Relaxed surfaces of Ca2Zn14Cu3 (R-3m)

Miller indices refer to the conventional cell with roughly a = 8.8 Å, c = 13.0 Å. A slab's termination, or an adsorbate's site, needn't be the most stable one. Unless it was free, the lattice is the bulk crystal's, which may come from another functional.

A (10-11) slab (8 Ca, 12 Cu and 56 Zn atoms), relaxed in r2SCAN:
76
Lattice="6.6633 0 0 1.6328 13.2262 0 0 0 28.1672" pbc="T T F"
Cu 1.17 6.917 7.873
Ca 5.496 4.842 8.393
Ca 6.29 11.47 8.439
Zn 2.054 4.801 8.539
Zn 5.882 8.097 8.535
Zn 5.078 1.476 8.613
Zn 2.934 11.524 8.599
Zn 1.709 9.152 8.75
Zn 2.547 0.518 8.848
Zn 3.399 7.171 8.802
Zn 0.804 2.391 8.879
Zn 3.251 2.898 9.75
Zn 4.14 9.531 9.785
Zn 8.266 13.209 10.104
Zn 7.39 6.525 10.275
Zn 5.743 2.729 10.813
Cu 1.238 4.022 10.848
Zn 3.38 5.388 10.761
Cu 4.956 7.351 10.818
Zn 6.61 9.301 10.768
Cu 2.072 10.643 10.809
Zn 4.224 12.009 10.824
Cu 4.162 0.75 10.853
Zn 1.664 1.461 11.434
Zn 2.477 8.092 11.413
Zn 5.802 5.141 11.809
Zn 6.669 11.775 11.767
Zn 5.774 0.945 12.742
Zn 1.641 5.598 12.747
Zn 6.563 7.561 12.739
Zn 2.464 12.215 12.733
Ca 3.63 3.206 13.027
Ca 4.448 9.829 13.03
Zn 7.05 3.256 13.086
Zn 4.086 6.59 13.064
Zn 7.852 9.873 13.064
Zn 4.921 13.205 13.09
Cu 1.229 1.079 14.087
Cu 2.036 7.7 14.081
Zn 5.843 2.188 15.104
Zn 2.879 5.523 15.081
Ca 6.299 5.573 15.14
Zn 6.641 8.8 15.077
Zn 3.71 12.131 15.103
Ca 7.114 12.175 15.137
Zn 3.366 1.218 15.428
Zn 1.625 3.181 15.42
Zn 4.155 7.833 15.425
Zn 2.435 9.79 15.434
Zn 4.127 3.638 16.358
Zn 4.892 10.229 16.4
Zn 1.602 7.318 16.733
Zn 0.789 0.687 16.754
Cu 4.973 1.428 17.349
Cu 2.027 4.757 17.32
Cu 5.767 8.028 17.314
Zn 7.338 9.996 17.343
Zn 6.549 3.39 17.406
Zn 4.186 6.049 17.355
Cu 2.826 11.362 17.358
Zn 4.951 12.704 17.399
Zn 2.539 2.253 17.892
Zn 3.296 8.795 18.063
Zn 6.678 5.881 18.417
Zn 7.422 12.474 18.383
Zn 2.462 6.388 19.288
Zn 7.382 8.26 19.319
Zn 6.53 1.607 19.365
Zn 3.189 12.853 19.417
Zn 4.047 0.682 19.632
Zn 1.212 3.977 19.628
Zn 4.851 7.303 19.554
Zn 1.964 10.48 19.569
Ca 5.272 10.535 19.728
Ca 4.433 3.936 19.774
Cu 2.096 1.862 20.295

A (10-11) slab (4 Ca, 6 Cu and 28 Zn atoms), relaxed in r2SCAN with the first 13 atoms held:
38
Lattice="6.6633 0 0 -0.8164 6.6131 0 0 0 27.1546" pbc="T T F"
Zn 4.995 1.475 11.472
Zn 0.833 5.155 11.776
Zn 0.901 0.934 12.728
Zn 5.03 5.604 12.728
Ca 3.012 3.228 13.043
Zn -0.389 3.259 13.071
Zn 2.564 6.599 13.071
Cu 5.439 1.083 14.084
Zn 0.833 2.179 15.096
Zn 3.786 5.519 15.096
Ca 0.386 5.55 15.124
Zn 3.313 1.232 15.439
Zn 5.03 3.174 15.439
Cu 6.313 0.31 7.853
Ca 1.15 4.875 8.381
Zn 1.602 1.49 8.535
Zn 4.565 4.84 8.535
Zn 4.076 0.561 8.808
Zn 5.79 2.499 8.808
Zn 3.341 2.937 9.762
Zn -0.75 6.554 10.267
Cu 2.521 0.767 10.82
Zn 0.881 2.715 10.776
Cu 5.394 4.017 10.82
Zn 3.26 5.406 10.776
Zn 2.58 3.61 16.402
Zn 5.873 0.699 16.741
Cu 1.708 1.43 17.339
Cu 4.637 4.743 17.339
Zn 0.129 3.397 17.357
Zn 2.491 6.069 17.357
Zn 4.184 2.192 18.09
Zn -0.014 5.904 18.403
Zn 0.067 1.656 19.33
Zn 4.212 6.344 19.33
Zn 2.641 0.686 19.569
Zn 5.49 3.908 19.569
Ca 2.192 3.953 19.723

A (0001) slab (6 Ca, 9 Cu and 42 Zn atoms), relaxed in r2SCAN with the first 19 atoms held:
57
Lattice="8.8272 0 0 -4.4136 7.6446 0 0 0 26.6834" pbc="T T F"
Zn 0 5.096 11.803
Zn 2.229 1.287 12.442
Zn 6.598 1.287 12.442
Zn 4.414 5.071 12.442
Cu 4.414 0 12.626
Cu -2.207 3.822 12.626
Cu 2.207 3.822 12.626
Zn 0 2.574 12.811
Zn -2.184 6.358 12.811
Zn 2.184 6.358 12.811
Zn 4.414 2.548 13.45
Ca 0 0 14.665
Zn 3.117 0.302 14.773
Zn 5.71 0.302 14.773
Zn 1.82 2.548 14.773
Zn 7.007 2.548 14.773
Zn 3.117 4.794 14.773
Zn 5.71 4.794 14.773
Ca 0 5.096 14.881
Zn 0 0 7.703
Zn 0 5.096 7.986
Zn -2.185 3.835 8.208
Zn 2.185 3.835 8.208
Zn 0 7.619 8.208
Zn 2.156 1.245 8.394
Zn 6.671 1.245 8.394
Cu 0 2.526 8.365
Zn 4.414 5.155 8.394
Cu -2.226 6.382 8.365
Cu 2.226 6.382 8.365
Ca 4.414 2.548 10.265
Zn -1.298 2.834 10.5
Zn 1.298 2.834 10.5
Zn -2.609 5.103 10.5
Zn 2.609 5.103 10.5
Zn -1.31 7.352 10.5
Zn 1.31 7.352 10.5
Ca 0 0 10.617
Zn 4.414 2.548 16.164
Zn 0 2.521 16.691
Zn -2.231 6.384 16.691
Zn 2.231 6.384 16.691
Cu 2.195 1.267 16.88
Cu 6.632 1.267 16.88
Cu 4.414 5.11 16.88
Zn 4.414 0.01 17.149
Zn 2.215 3.818 17.149
Zn 6.612 3.818 17.149
Zn 0 0 17.849
Zn -1.253 2.198 19.051
Zn 1.253 2.198 19.051
Zn -3.136 5.46 19.051
Zn 3.136 5.46 19.051
Zn -1.884 7.631 19.051
Zn 1.884 7.631 19.051
Ca 0 5.096 19.171
Ca 4.414 2.548 19.304

A (11-20) slab (6 Ca, 9 Cu and 42 Zn atoms), relaxed in r2SCAN with the first 19 atoms held:
57
Lattice="6.6633 0 0 1.6328 9.8495 0 0 0 26.9641" pbc="T T F"
Cu 3.332 0 11.924
Zn 0.852 1.011 11.924
Ca 2.835 3.366 11.924
Zn 6.236 3.407 11.924
Zn 2.061 6.442 11.924
Ca 5.461 6.484 11.924
Zn 7.444 8.838 11.924
Zn 4.945 1.447 13.22
Zn 3.351 8.403 13.22
Zn 0.816 4.925 13.744
Zn 2.466 0.97 14.108
Cu 0.408 2.462 14.13
Cu 1.225 7.387 14.13
Zn 5.83 8.879 14.108
Zn 5.014 3.955 14.153
Zn 3.282 5.895 14.153
Zn 0 0 14.517
Zn 2.534 3.478 15.04
Zn 5.762 6.372 15.04
Ca 4.641 1.563 7.387
Ca 3.655 8.287 7.387
Zn 1.134 1.58 7.505
Zn 7.163 8.27 7.505
Cu 4.148 4.925 7.622
Zn 6.605 3.962 7.657
Zn 1.691 5.887 7.657
Zn 2.463 3.468 8.62
Zn 5.833 6.382 8.62
Zn 0 0 9.277
Zn 2.506 0.988 9.665
Zn 4.966 3.907 9.72
Zn 3.331 5.943 9.72
Zn 5.791 8.861 9.665
Cu 0.434 2.458 9.817
Cu 7.862 7.392 9.817
Zn 0.816 4.925 10.146
Zn 4.96 1.393 10.599
Zn 3.336 8.456 10.599
Zn 6.657 3.922 16.234
Zn 1.639 5.927 16.234
Zn 1.251 1.516 16.335
Ca 4.653 1.564 16.293
Cu 4.148 4.925 16.347
Ca 3.643 8.286 16.293
Zn 7.045 8.334 16.335
Zn 2.662 3.34 17.981
Zn 5.634 6.509 17.981
Zn 0 0 18.334
Cu 6.999 2.479 18.417
Cu 1.297 7.37 18.417
Zn 5.107 4.03 18.493
Zn 3.189 5.82 18.493
Zn 2.387 0.866 18.599
Zn 5.91 8.983 18.599
Zn 0.816 4.925 18.736
Zn 4.789 1.608 19.176
Zn 3.507 8.242 19.176

A (01-12) slab (6 Ca, 9 Cu and 42 Zn atoms), relaxed in r2SCAN with the first 19 atoms held:
57
Lattice="6.6633 0 0 0 8.8272 0 0 0 28.8242" pbc="T T F"
Zn 3.381 2.229 12.435
Zn 3.381 6.598 12.435
Zn 4.995 4.414 12.476
Zn 0.901 3.117 12.912
Zn 0.901 5.71 12.912
Ca 1.202 0 13.024
Zn 4.603 0 12.982
Cu 5.439 2.207 13.927
Cu 5.439 6.62 13.927
Ca 3.012 4.414 14.83
Zn 3.313 1.297 14.943
Zn 6.275 4.414 14.872
Zn 3.313 7.53 14.943
Zn 5.882 0 15.378
Zn 0.833 2.184 15.419
Zn 0.833 6.643 15.419
Cu 1.699 0 16.389
Zn 5.03 2.593 16.389
Zn 5.03 6.234 16.389
Zn 4.155 2.026 7.637
Zn 4.155 6.801 7.637
Zn 5.947 0 7.749
Ca 1.967 4.414 7.949
Zn 1.736 1.305 7.975
Zn 5.265 4.414 8.042
Zn 1.736 7.522 7.975
Cu 6.27 2.262 8.897
Cu 6.27 6.565 8.897
Ca 3.824 0 9.935
Zn 0.533 0 10.026
Zn 4.118 3.139 10.075
Zn 4.118 5.689 10.075
Zn 0.04 4.414 10.37
Zn 1.634 2.266 10.478
Zn 1.634 6.561 10.478
Zn 5.856 1.828 11.429
Zn 5.856 6.999 11.429
Cu 2.503 4.414 11.501
Zn 4.15 0 17.438
Zn 2.526 2.185 17.4
Zn 2.526 6.642 17.4
Zn 0.083 1.272 17.83
Zn 0.083 7.555 17.83
Ca 0.362 4.414 17.982
Zn 3.722 4.414 17.953
Cu 4.608 2.187 18.77
Cu 4.608 6.64 18.77
Ca 2.231 0 19.907
Zn 5.572 0 19.924
Zn 2.517 3.104 20.027
Zn 2.517 5.724 20.027
Zn 0.091 2.228 20.27
Zn 0.091 6.6 20.27
Zn 4.885 4.414 20.416
Cu 0.65 4.414 20.96
Zn 4.407 1.906 21.211
Zn 4.407 6.921 21.211

A (01-11) slab (10 Ca, 15 Cu and 70 Zn atoms), relaxed in r2SCAN with the first 28 atoms held:
95
Lattice="8.8272 0 0 -4.4136 14.9759 0 0 0 26.1197" pbc="T T F"
Zn 3.117 3.537 11.129
Zn 5.71 3.537 11.129
Zn 4.414 9.82 11.544
Zn 0 10.357 11.892
Zn 0 0.717 12.036
Cu 4.414 5.537 11.964
Zn 4.414 1.253 12.385
Zn 3.117 7.537 12.8
Zn 5.71 7.537 12.8
Ca 0 7.29 13.005
Zn -2.184 14.718 12.955
Zn 2.184 14.718 12.955
Zn 1.82 2.39 13.06
Zn 7.007 2.39 13.06
Cu -2.207 9.878 13.06
Cu 2.207 9.878 13.06
Ca 4.414 12.467 13.115
Zn 2.229 5.038 13.165
Zn 6.598 5.038 13.165
Zn -1.297 12.22 13.32
Zn 1.297 12.22 13.32
Zn 4.414 3.528 13.735
Zn 0 4.064 14.084
Zn 4.414 9.4 14.227
Cu 0 14.22 14.155
Zn 0 9.936 14.576
Zn 3.117 1.244 14.991
Zn 5.71 1.244 14.991
Zn 4.414 8.052 7.736
Cu 0 3.266 8.008
Zn 4.414 13.816 8.279
Zn -1.342 5.25 8.379
Zn 1.342 5.25 8.379
Ca 4.414 4.949 8.483
Ca 0 10.021 8.548
Zn 2.369 0.036 8.641
Zn 6.458 0.036 8.641
Zn -2.247 12.414 8.616
Zn 2.247 12.414 8.616
Cu 2.295 7.511 8.736
Cu 6.532 7.511 8.736
Zn 2.189 2.718 8.799
Zn 6.638 2.718 8.799
Zn 3.088 9.924 8.887
Zn 5.739 9.924 8.887
Zn 0 1.163 9.314
Zn 4.414 1.644 9.485
Zn 0 7.047 9.725
Cu 4.414 11.805 9.904
Zn 4.414 7.504 10.344
Ca 0 13.606 10.656
Zn -3.1 13.812 10.741
Zn 3.1 13.812 10.741
Zn 2.217 6.035 10.766
Zn 6.61 6.035 10.766
Zn -1.781 8.71 10.847
Zn 1.781 8.71 10.847
Cu 2.249 1.191 10.867
Cu 6.578 1.191 10.867
Ca 0 3.788 10.929
Zn -2.182 11.342 10.991
Zn 2.182 11.342 10.991
Zn -2.234 8.415 15.132
Zn 2.234 8.415 15.132
Ca 0 0.99 15.176
Cu 2.221 3.567 15.268
Cu 6.607 3.567 15.268
Zn -2.64 11.046 15.278
Zn 2.64 11.046 15.278
Zn -2.202 13.705 15.326
Zn 2.202 13.705 15.326
Zn -1.319 5.946 15.369
Zn 1.319 5.946 15.369
Ca 4.414 6.138 15.481
Zn 0 12.264 15.79
Cu 0 7.936 16.219
Zn 4.414 12.745 16.424
Zn 4.414 3.129 16.641
Zn 0 3.567 16.822
Zn -1.322 9.825 17.232
Zn 1.322 9.825 17.232
Zn 2.078 2.019 17.323
Zn 6.749 2.019 17.323
Cu -2.124 12.257 17.381
Cu 2.124 12.257 17.381
Zn 2.349 4.707 17.477
Zn 6.479 4.707 17.477
Zn 2.161 7.318 17.501
Zn 6.666 7.318 17.501
Ca 4.414 9.732 17.571
Ca 0 14.833 17.646
Zn -3.094 14.594 17.672
Zn 3.094 14.594 17.672
Zn 0 5.899 17.844
Zn 0 11.712 18.372

A (11-23) slab (8 Ca, 12 Cu and 56 Zn atoms), relaxed in r2SCAN with the first 27 atoms held:
76
Lattice="6.6633 0 0 -0.8164 14.127 0 0 0 27.868" pbc="T T F"
Zn 1.65 3.468 12.248
Ca 1.202 10.534 12.318
Zn 4.603 10.519 12.279
Cu 2.515 5.854 12.395
Cu 5.439 12.917 12.395
Zn 0.428 1.188 12.512
Ca 3.828 1.173 12.473
Zn 3.381 8.239 12.543
Zn 5.847 3.423 13.299
Zn 4.995 6.206 13.343
Zn 0.901 7.573 13.299
Zn 3.313 12.418 13.664
Zn 0.833 13.416 13.802
Cu 5.439 8.78 13.934
Zn 3.381 4.144 14.066
Zn 0.901 5.143 14.204
Zn 5.882 11.354 14.525
Zn 5.847 0.011 14.569
Zn 3.313 9.987 14.569
Zn 0.833 9.322 15.325
Zn 4.603 2.246 15.356
Ca 1.202 2.26 15.395
Cu 5.439 4.644 15.473
Cu 1.699 11.707 15.473
Zn -0.389 7.041 15.589
Ca 3.012 7.027 15.55
Zn 2.564 14.093 15.62
Zn 4.999 0.718 7.763
Zn 2.353 1.709 7.828
Zn 0.007 2.477 8.357
Zn 4.152 12.457 8.545
Zn -0.045 13.767 8.481
Ca 1.999 4.801 9.103
Zn 5.488 4.731 9.211
Zn 1.677 11.664 9.21
Ca 3.854 9.356 9.28
Cu 2.394 14.078 9.334
Zn 4.195 2.471 9.424
Cu -0.338 7.017 9.487
Zn 0.546 9.4 9.463
Zn 5.887 11.583 10.103
Zn 1.73 1.79 10.309
Zn 5.772 0.382 10.361
Zn 4.162 6.545 10.569
Zn 1.723 7.541 10.695
Cu 6.231 2.901 10.858
Zn 3.388 12.442 11.053
Zn 0.869 13.39 11.139
Zn 4.095 4.132 11.453
Zn 0.081 5.467 11.498
Zn 5.829 8.32 11.498
Zn 5.03 9.222 16.39
Zn 4.127 12.081 16.374
Zn 0.109 13.414 16.409
Zn 3.321 4.172 16.738
Zn 0.845 5.141 16.868
Cu 5.454 0.531 17.012
Zn 2.503 9.971 17.189
Zn 0.057 10.998 17.297
Zn 5.053 5.935 17.546
Zn 3.301 1.67 17.575
Zn 5.882 3.067 17.55
Zn 0.819 0.972 18.428
Cu 4.56 10.558 18.403
Cu 1.764 3.475 18.538
Zn 3.693 8.208 18.587
Zn 2.523 5.882 18.732
Ca 0.328 8.209 18.686
Zn 5.387 12.842 18.659
Ca 2.213 12.762 18.761
Zn 4.996 1.006 19.505
Zn 4.227 3.802 19.528
Zn 0.066 5.126 19.459
Cu 4.662 6.325 19.848
Zn 2.635 1.732 20.063
Zn 0.037 2.698 20.156

A (21-31) slab (8 Ca, 12 Cu and 56 Zn atoms), relaxed in r2SCAN with the first 30 atoms held:
76
Lattice="6.6633 0 0 2.4492 15.4194 0 0 0 26.9381" pbc="T T F"
Cu 4.148 3.455 11.305
Cu 2.041 11.165 11.305
Zn 1.668 4.425 11.594
Zn 2.449 13.635 11.639
Zn 6.646 12.588 11.753
Zn 2.534 1.698 12.133
Ca 3.651 6.68 12.268
Zn 7.052 6.72 12.28
Zn 4.915 14.448 12.309
Zn 4.167 11.878 12.467
Cu 0.408 0.464 12.714
Zn 5.762 4.471 12.961
Zn 5.014 1.901 13.12
Zn 2.877 9.628 13.149
Ca 6.278 9.668 13.161
Zn 7.395 14.65 13.296
Zn 3.282 3.76 13.675
Zn 0.816 2.713 13.79
Zn 8.261 11.924 13.834
Cu 1.225 5.183 14.124
Cu 5.781 12.893 14.124
Zn 3.301 13.862 14.413
Zn 1.633 7.653 14.458
Zn 5.83 6.606 14.573
Zn 4.167 11.135 14.952
Ca 2.835 0.698 15.087
Zn 6.236 0.738 15.099
Zn 4.099 8.466 15.128
Zn 3.351 5.896 15.287
Cu 2.041 9.902 15.534
Zn 1.852 6.322 7.542
Ca 5.399 6.287 7.454
Zn 7.376 8.519 8.317
Cu 4.954 9.405 8.574
Zn 0.805 4.227 8.683
Cu 0.343 1.816 8.787
Zn 5.032 3.191 8.907
Zn 2.508 10.294 8.882
Zn 3.269 7.737 9.14
Ca 4.463 12.677 9.338
Zn 3.287 5.049 9.415
Zn 7.935 12.624 9.419
Zn 2.546 2.51 9.584
Cu 1.248 6.42 10.005
Zn 6.614 10.505 9.998
Ca 4.687 0.209 10.164
Zn 1.303 0.198 10.304
Zn 5.784 7.829 10.31
Zn 5.781 5.198 10.441
Zn 4.148 9.753 10.903
Zn 1.629 8.684 11.007
Zn 6.606 2.502 11.137
Zn 6.637 11.343 15.929
Zn 2.081 3.668 15.983
Ca 5.501 3.726 15.951
Zn 6.532 8.663 16.111
Zn 7.294 13.909 16.059
Zn 4.819 13.09 16.527
Zn 7.484 6.025 16.584
Zn 2.385 12.149 16.711
Cu 4.965 6.823 16.887
Cu 2.92 14.616 16.864
Zn 2.519 7.915 17.213
Zn 5.114 0.686 17.449
Zn 0.831 1.602 17.481
Zn 5.148 15.231 17.826
Zn 3.242 2.338 17.928
Zn 7.828 10.07 17.897
Ca 4.489 10.181 18.019
Zn 3.614 4.832 18.173
Cu 1.233 3.946 18.268
Zn 5.646 2.94 18.731
Zn 6.63 7.964 18.659
Zn 6.049 5.469 18.824
Zn 1.786 6.239 19.181
Zn 4.136 7.195 19.167

A (12-32) slab (8 Ca, 12 Cu and 56 Zn atoms), relaxed in r2SCAN with the first 30 atoms held:
76
Lattice="9.9839 0 0 1.0897 11.006 0 0 0 25.3847" pbc="T T F"
Zn 1.09 6.006 10.741
Cu 3.586 5.696 10.972
Cu 8.578 5.696 10.972
Zn 6.082 5.386 11.203
Zn 2.236 1.733 11.515
Zn 4.381 3.341 11.504
Ca 9.866 8.808 11.455
Zn 9.936 3.523 11.748
Zn 4.721 0.78 11.797
Zn 9.713 0.816 11.77
Zn 4.935 7.58 11.977
Cu 6.627 9.429 12.29
Zn 7.228 0.273 12.602
Zn 2.227 4.329 12.831
Zn 2.45 7.037 12.809
Zn 7.442 7.072 12.782
Zn 7.782 4.511 13.075
Zn 9.927 6.12 13.064
Ca 3.387 10.051 13.124
Zn 6.082 2.466 13.377
Cu 3.586 2.156 13.608
Cu 8.578 2.156 13.608
Zn 1.09 1.846 13.839
Ca 4.874 5.268 14.091
Zn 10.463 10.807 14.14
Zn 8.318 9.199 14.151
Zn 0.819 8.246 14.433
Zn 5.811 8.282 14.407
Zn 6.034 10.989 14.384
Zn 9.927 4.04 14.613
Zn 1.309 2.893 7.595
Zn 0.988 0.308 7.716
Zn 6.396 3.048 7.729
Zn 6.766 0.506 7.83
Zn 8.826 2.178 7.786
Ca 2.315 6.115 7.792
Zn 6.15 9.415 8.155
Cu 3.607 9.261 8.356
Zn 1.125 8.918 8.452
Cu 8.621 9.215 8.537
Ca 3.812 1.316 8.624
Zn 7.185 5.376 8.845
Zn 9.439 6.964 8.886
Zn 4.753 4.433 9.05
Zn 9.679 4.407 8.996
Zn 4.93 7.129 9.121
Zn 8.86 0.113 9.349
Cu 0.483 2.027 9.779
Zn 2.279 3.818 9.876
Zn 7.219 7.81 10.16
Zn 2.446 10.596 10.201
Zn 7.462 10.609 10.238
Zn 2.77 8.029 10.418
Zn 4.922 9.695 10.436
Ca 7.318 2.605 10.511
Cu 1.668 5.861 14.882
Zn 3.354 7.737 15.246
Zn 7.414 3.517 15.344
Zn 7.294 0.668 15.524
Zn 2.303 3.461 15.51
Zn 2.725 0.913 15.729
Ca 8.391 6.609 15.878
Zn 4.675 2.811 15.952
Zn 2.172 9.906 16.102
Cu 4.668 9.66 16.172
Cu 9.678 9.557 16.251
Zn 7.156 9.353 16.527
Zn 3.372 5.514 16.741
Zn 5.405 7.283 16.763
Ca 9.875 1.65 16.86
Zn 1.24 7.518 16.884
Zn 4.99 0.559 17.016
Zn 5.914 4.833 17.08
Zn 0.723 4.931 17.071
Cu 6.692 2.342 17.302
Zn 8.385 4.135 17.67

A (10-14) slab (8 Ca, 12 Cu and 56 Zn atoms), relaxed in r2SCAN with the first 28 atoms held:
76
Lattice="8.8272 0 0 0 11.0598 0 0 0 26.8079" pbc="T T F"
Zn 3.117 3.054 11.403
Zn 5.71 3.054 11.403
Zn 2.184 7.771 11.946
Zn 6.643 7.771 11.946
Zn 1.82 0.984 12.275
Zn 7.007 0.984 12.275
Cu 0 6.514 12.275
Zn 2.184 5.256 12.605
Zn 6.643 5.256 12.605
Zn 3.117 9.974 13.147
Zn 5.71 9.974 13.147
Zn 4.414 4.213 13.444
Ca 0 9.737 13.364
Zn 4.414 1.497 13.494
Cu 2.207 2.991 13.759
Cu 6.62 2.991 13.759
Zn 0 4.485 14.023
Zn 0 1.769 14.073
Ca 4.414 7.305 14.154
Zn 1.297 7.068 14.371
Zn 7.53 7.068 14.371
Zn 2.229 0.726 14.913
Zn 6.598 0.726 14.913
Zn 2.593 4.998 15.242
Zn 6.234 4.998 15.242
Cu 4.414 10.528 15.242
Zn 2.229 9.27 15.572
Zn 6.598 9.27 15.572
Zn 4.414 4.534 7.728
Zn 4.414 7.104 7.714
Cu 2.231 5.952 7.958
Cu 6.597 5.952 7.958
Zn 0 7.458 8.06
Zn 0 4.843 8.178
Ca 4.414 10.437 8.174
Zn 1.223 10.042 8.462
Zn 7.604 10.042 8.462
Zn 2.24 3.647 8.793
Zn 6.587 3.647 8.793
Zn 2.554 8.069 9.169
Zn 6.274 8.069 9.169
Cu 4.414 2.481 9.284
Zn 2.233 1.227 9.578
Zn 6.594 1.227 9.578
Zn 1.314 5.964 10.241
Zn 7.513 5.964 10.241
Zn 0 0.2 10.512
Ca 4.414 5.731 10.451
Zn 0 8.509 10.54
Cu 2.211 10.027 10.796
Cu 6.617 10.027 10.796
Zn 4.414 0.474 11.039
Ca 0 3.283 11.116
Zn 4.414 8.821 11.055
Zn 1.272 2.949 16.053
Zn 7.555 2.949 16.053
Ca 4.414 2.669 16.369
Zn 0 5.549 16.47
Zn 0 8.225 16.458
Cu 2.232 6.997 16.658
Cu 6.595 6.997 16.658
Zn 4.414 5.745 17.027
Zn 4.414 8.625 17.114
Ca 0 0.22 17.213
Zn 3.115 0.05 17.47
Zn 5.712 0.05 17.47
Zn 2.169 4.759 17.945
Zn 6.659 4.759 17.945
Cu 0 3.569 18.142
Zn 1.886 9.002 18.211
Zn 6.942 9.002 18.211
Zn 2.046 2.183 18.403
Zn 6.781 2.183 18.403
Zn 3.17 6.995 19.006
Zn 5.657 6.995 19.006
Ca 0 6.676 19.327

A (12-32) slab (16 Ca, 24 Cu and 112 Zn atoms), relaxed in r2SCAN:
152
Lattice="11.0598 0 0 -1.9675 19.8707 0 0 0 25.5645" pbc="T T F"
Zn 1.661 13.897 8.037
Cu 4.025 14.685 8.017
Zn 1.997 8.888 8.107
Zn 3.693 12.29 8.149
Zn 5.997 13.342 8.125
Zn 0.993 18.888 8.126
Zn 7.066 3.517 8.161
Zn 2.602 3.868 8.229
Zn -0.573 8.981 8.22
Ca 4.274 18.099 8.244
Zn -1.577 18.986 8.208
Zn 2.033 1.375 8.327
Zn 0.172 3.241 8.347
Ca 5.304 8.207 8.306
Zn 1.187 11.326 8.298
Zn -0.757 13.204 8.342
Zn 8.101 14.698 8.539
Zn 9.131 4.803 8.575
Cu 8.64 7.255 8.846
Cu 7.689 17.235 8.8
Cu 9.019 2.272 9.009
Zn 8.024 9.682 8.967
Cu 8.032 12.197 8.965
Zn 7.009 19.639 8.953
Ca -0.327 16.255 9.063
Ca 0.715 6.274 9.151
Zn 6.823 1.227 9.334
Zn 4.893 3.219 9.278
Zn 5.848 11.098 9.348
Zn 3.854 5.595 9.54
Zn 5.715 15.716 9.48
Zn 4.301 0.725 9.555
Zn 6.61 5.709 9.578
Zn 2.645 15.735 9.568
Zn 3.352 10.436 9.696
Zn -0.966 11.084 9.812
Zn -0.03 1.152 9.896
Cu 1.026 9.634 10.324
Zn 3.008 7.972 10.385
Zn 1.998 18.064 10.402
Cu 0.045 19.651 10.359
Zn 9.801 8.561 10.733
Zn 9.31 13.46 10.725
Zn 8.834 18.51 10.721
Zn 7.544 3.537 10.844
Zn 10.293 3.532 10.781
Zn 6.547 13.463 10.752
Zn 6.305 17.901 10.826
Zn 9.171 5.957 10.921
Zn 7.294 7.947 10.882
Zn 8.196 15.913 10.857
Ca 1.358 12.861 10.956
Ca 2.303 2.909 11.095
Zn 4.091 19.377 11.175
Zn 5.075 9.39 11.273
Cu 5.034 6.863 11.376
Cu 4.55 11.896 11.408
Zn 4.052 14.344 11.425
Cu 4.029 16.857 11.366
Cu 5.523 1.962 11.467
Zn 5.002 4.391 11.667
Ca 7.771 10.91 11.916
Ca 8.748 0.972 11.955
Zn 0.956 7.813 12.001
Zn 1.8 15.799 11.967
Zn -0.018 17.799 12.014
Zn 2.803 5.845 12.057
Zn -0.69 15.261 12.21
Zn 3.535 0.416 12.315
Zn 0.315 5.285 12.295
Zn -0.207 10.343 12.337
Zn 2.539 10.363 12.307
Zn 6.073 15.715 12.336
Zn 0.756 0.381 12.392
Zn 7.054 5.766 12.436
Cu 8.061 14.202 12.735
Cu 9.061 4.274 12.83
Zn -0.992 12.71 13.128
Zn -0.012 2.76 13.228
Zn 6.269 8.132 13.227
Zn 2.526 18.059 13.25
Zn 5.305 18.095 13.172
Zn 3.522 8.112 13.258
Zn 5.747 13.19 13.269
Zn 6.752 3.215 13.354
Zn 3.259 12.63 13.508
Zn 6.079 0.677 13.551
Zn 4.261 2.677 13.598
Ca 9.35 7.565 13.649
Zn 5.106 10.662 13.563
Ca 8.374 17.503 13.609
Zn 1.06 14.085 13.897
Zn 2.01 4.131 14.139
Cu 0.538 16.514 14.097
Cu 2.033 1.619 14.199
Cu 1.511 6.579 14.157
Cu 1.028 11.613 14.189
Zn 0.987 9.085 14.292
Zn 0.003 18.969 14.39
Ca 3.759 15.566 14.47
Ca 4.703 5.615 14.608
Zn 7.951 12.519 14.644
Zn 10.816 0.574 14.738
Zn 8.925 2.562 14.708
Zn 9.828 10.528 14.683
Zn 9.577 14.939 14.721
Zn -0.486 5.013 14.813
Zn 7.812 5.016 14.839
Zn 7.32 9.915 14.832
Zn 6.828 14.943 14.784
Zn 6.32 19.836 14.844
Zn 4.063 0.412 15.163
Cu 5.035 8.841 15.24
Zn 3.053 10.503 15.18
Cu 4.049 18.695 15.206
Zn 6.091 17.324 15.669
Zn 7.027 7.391 15.752
Zn 2.71 8.039 15.868
Zn 3.416 2.74 15.997
Zn -0.549 12.767 15.987
Zn 2.207 12.88 16.024
Zn 1.76 17.751 16.009
Zn 0.346 2.76 16.085
Zn 0.213 7.378 16.217
Zn -0.761 17.249 16.23
Zn 1.169 15.256 16.287
Ca 5.347 12.201 16.413
Ca 6.388 2.22 16.501
Cu 9.09 6.278 16.599
Zn 9.097 8.794 16.598
Cu 8.103 16.203 16.556
Zn 8.145 18.708 16.611
Cu 8.482 11.221 16.719
Cu 9.433 1.24 16.764
Zn 9.02 3.777 17.025
Zn 7.99 13.673 16.99
Zn 6.818 5.272 17.222
Zn 5.89 15.235 17.218
Zn 4.028 17.1 17.237
Ca 1.787 0.377 17.321
Zn 4.875 7.15 17.266
Zn 6.635 9.494 17.345
Ca 0.758 10.269 17.258
Zn 3.46 14.607 17.335
Zn 0.064 5.133 17.439
Zn 2.369 6.185 17.415
Zn -1.005 14.959 17.403
Zn 5.671 19.361 17.357
Zn 3.101 19.459 17.439
Cu 2.037 3.79 17.548
Zn 4.4 4.579 17.528
Zn 4.065 9.587 17.458
